Relaxed point defects in GaAl2As3 (P3m1)

Each is one defect in a periodic cell, named by the atoms that it adds and removes. Nearby atoms may have rearranged, and its site needn't be the most stable one. Unless it was free, the lattice is the bulk crystal's, which may come from another functional.

One interstitial H atom (Al12As18Ga6H), relaxed in r2SCAN+rVV10 with the lattice free:
37
Lattice="6.0342 3.4622 -0.0237 0 6.9244 -0.0474 0 -0.1339 19.5083" pbc="T T T"
As 0.014 -0.009 2.445
As 2.014 3.44 2.421
As 4.013 6.916 2.397
Ga 4.029 2.309 3.239
Ga 2.014 5.768 3.222
Ga 6.032 5.771 3.215
As 4.03 2.311 5.688
As 2.014 5.778 5.671
As 6.032 5.773 5.664
Al 2.014 1.18 6.513
Al 0.007 4.627 6.483
Al 4.02 4.627 6.483
As 0.014 4.624 8.926
As 4.014 4.624 8.926
As 2.014 1.189 8.968
Al 4.028 6.947 9.711
Al 0 0.022 9.759
Al 2.014 3.505 9.831
As 4.076 6.946 12.136
As 5.985 3.484 12.16
As 2.014 3.618 12.287
Al 0.038 2.339 12.996
Al 3.989 2.339 12.996
Al 2.014 6.138 13.178
H 2.014 7.773 13.955
As 5.957 5.644 15.431
As 4.105 9.107 15.407
As 2.014 5.468 15.559
Al 2.014 7.9 15.74
Al 4.051 4.44 16.309
Al 6.01 7.902 16.285
As 2.014 7.922 18.46
As 4.034 4.458 18.75
As 6.027 7.92 18.726
Ga 2.014 3.258 19.472
Ga 0.065 6.811 19.454
Ga 3.962 6.811 19.454
